Relaxed structures: Fm-3m Ca(100) on Pnma Ca2Sn(001)

8 cells of Ca(100) on 3 of Ca2Sn(001), with [011] along [100]; the film is strained by +0.7% and −3.8% in the plane and +1.8% along its normal. The learned potential PET-MAD placed the film on the substrate, for up to three pairs of terminations. DFT then relaxed up to 6 Å on each side of the interface, with the rest of the substrate held and the rest of the film rigid, and the same atoms of each slab alone.

The interface (Ca100Sn30), relaxed in r2SCAN+rVV10:
130
Lattice="0 7.9072 0 -15.1215 0 0 0 0 50.4" pbc="T T F"
Ca -11.342 3.78 7.248
Ca -6.301 3.78 7.248
Ca -1.261 3.78 7.248
Sn -13.862 2.051 7.812
Sn -8.821 2.051 7.812
Sn -3.781 2.051 7.812
Ca -13.869 6.814 7.944
Ca -8.829 6.814 7.944
Ca -3.788 6.814 7.944
Ca -11.343 1.148 9.409
Ca -6.302 1.148 9.409
Ca -1.262 1.148 9.409
Sn -11.347 5.927 9.712
Sn -6.306 5.927 9.712
Sn -1.266 5.927 9.712
Ca -13.861 3.787 10.494
Ca -8.821 3.787 10.494
Ca -3.78 3.787 10.494
Ca -13.859 7.76 11.702
Ca -8.818 7.76 11.702
Ca -3.778 7.76 11.702
Sn -11.341 1.98 12.446
Sn -6.301 1.98 12.446
Sn -1.26 1.98 12.446
Ca -11.341 5.196 12.811
Ca -6.301 5.196 12.811
Ca -1.26 5.196 12.811
Ca -13.861 2.712 14.164
Ca -8.821 2.712 14.164
Ca -3.78 2.712 14.164
Sn -13.861 5.927 14.529
Sn -8.821 5.927 14.529
Sn -3.78 5.927 14.529
Ca -11.341 0.179 15.239
Ca -6.301 0.179 15.239
Ca -1.26 0.179 15.239
Ca -11.341 4.132 16.503
Ca -6.301 4.132 16.503
Ca -1.26 4.132 16.503
Sn -13.861 1.973 17.212
Sn -8.821 1.973 17.212
Sn -3.78 1.973 17.212
Ca -13.861 6.665 17.577
Ca -8.821 6.665 17.577
Ca -3.78 6.665 17.577
Ca -11.341 1.242 18.93
Ca -6.301 1.242 18.93
Ca -1.26 1.242 18.93
Sn -11.341 5.934 19.295
Sn -6.301 5.934 19.295
Sn -1.26 5.934 19.295
Ca -13.861 3.775 20.005
Ca -8.821 3.775 20.005
Ca -3.78 3.775 20.005
Ca -13.861 7.728 21.268
Ca -8.821 7.728 21.268
Ca -3.78 7.728 21.268
Sn -11.341 1.98 21.978
Sn -6.301 1.98 21.978
Sn -1.26 1.98 21.978
Ca -11.341 5.196 22.343
Ca -6.301 5.196 22.343
Ca -1.26 5.196 22.343
Ca -13.861 2.712 23.696
Ca -8.821 2.712 23.696
Ca -3.78 2.712 23.696
Sn -13.861 5.927 24.061
Sn -8.821 5.927 24.061
Sn -3.78 5.927 24.061
Ca -11.339 0.145 24.809
Ca -6.293 0.179 24.764
Ca -1.274 0.177 24.77
Ca -11.346 4.095 25.96
Ca -6.306 4.055 26.021
Ca -1.261 4.063 26.017
Sn -13.895 1.938 26.74
Sn -8.794 1.927 26.734
Sn -3.789 1.865 26.697
Ca -13.935 6.725 27.12
Ca -8.746 6.715 27.12
Ca -3.797 6.661 27.108
Ca -11.342 1.099 28.583
Sn -11.34 5.847 28.63
Ca -6.283 1.113 28.702
Ca -1.293 1.099 28.686
Sn -6.255 5.735 28.898
Sn -1.326 5.756 28.866
Ca -3.762 3.783 29.145
Ca -13.765 3.949 29.232
Ca -8.954 3.927 29.218
Ca -3.883 6.647 31.271
Ca -11.458 6.465 31.728
Ca -0.154 6.534 31.734
Ca -7.649 6.578 31.674
Ca -11.42 2.622 32.121
Ca -7.553 2.54 32.217
Ca -0.194 2.546 32.195
Ca -3.88 2.341 32.337
Ca -13.357 4.592 34.733
Ca -9.523 4.606 34.735
Ca -13.327 0.528 34.76
Ca -9.559 0.533 34.763
Ca -5.786 0.466 34.812
Ca -1.978 0.471 34.819
Ca -5.741 4.594 34.78
Ca -2.028 4.59 34.779
Ca -11.443 2.556 37.578
Ca -7.662 2.556 37.578
Ca -3.882 2.556 37.578
Ca -0.102 2.556 37.578
Ca -11.443 6.51 37.578
Ca -7.662 6.51 37.578
Ca -3.882 6.51 37.578
Ca -0.102 6.51 37.578
Ca -13.335 0.576 40.399
Ca -9.554 0.576 40.399
Ca -5.774 0.576 40.399
Ca -1.994 0.576 40.399
Ca -13.335 4.53 40.399
Ca -9.554 4.53 40.399
Ca -5.774 4.53 40.399
Ca -1.994 4.53 40.399
Ca -11.444 2.551 43.161
Ca -7.663 2.551 43.161
Ca -3.883 2.551 43.161
Ca -0.103 2.551 43.161
Ca -11.444 6.504 43.161
Ca -7.663 6.504 43.161
Ca -3.883 6.504 43.161
Ca -0.103 6.504 43.161

The strained slab of Fm-3m Ca(100) alone (Ca40), relaxed in r2SCAN+rVV10:
40
Lattice="0 7.9072 0 -15.1215 0 0 0 0 25.6" pbc="T T F"
Ca -11.448 2.516 7.232
Ca -7.668 2.516 7.232
Ca -3.887 2.516 7.232
Ca -0.107 2.516 7.232
Ca -11.448 6.47 7.232
Ca -7.668 6.47 7.232
Ca -3.887 6.47 7.232
Ca -0.107 6.47 7.232
Ca -13.339 0.543 9.973
Ca -9.559 0.543 9.973
Ca -5.779 0.543 9.973
Ca -1.998 0.543 9.973
Ca -13.339 4.497 9.973
Ca -9.559 4.497 9.973
Ca -5.779 4.497 9.973
Ca -1.998 4.497 9.973
Ca -11.446 2.523 12.785
Ca -7.666 2.523 12.785
Ca -3.885 2.523 12.785
Ca -0.105 2.523 12.785
Ca -11.446 6.477 12.785
Ca -7.666 6.477 12.785
Ca -3.885 6.477 12.785
Ca -0.105 6.477 12.785
Ca -13.338 0.543 15.607
Ca -9.558 0.543 15.607
Ca -5.777 0.543 15.607
Ca -1.997 0.543 15.607
Ca -13.338 4.497 15.607
Ca -9.558 4.497 15.607
Ca -5.777 4.497 15.607
Ca -1.997 4.497 15.607
Ca -11.447 2.518 18.368
Ca -7.667 2.518 18.368
Ca -3.886 2.518 18.368
Ca -0.106 2.518 18.368
Ca -11.447 6.471 18.368
Ca -7.667 6.471 18.368
Ca -3.886 6.471 18.368
Ca -0.106 6.471 18.368
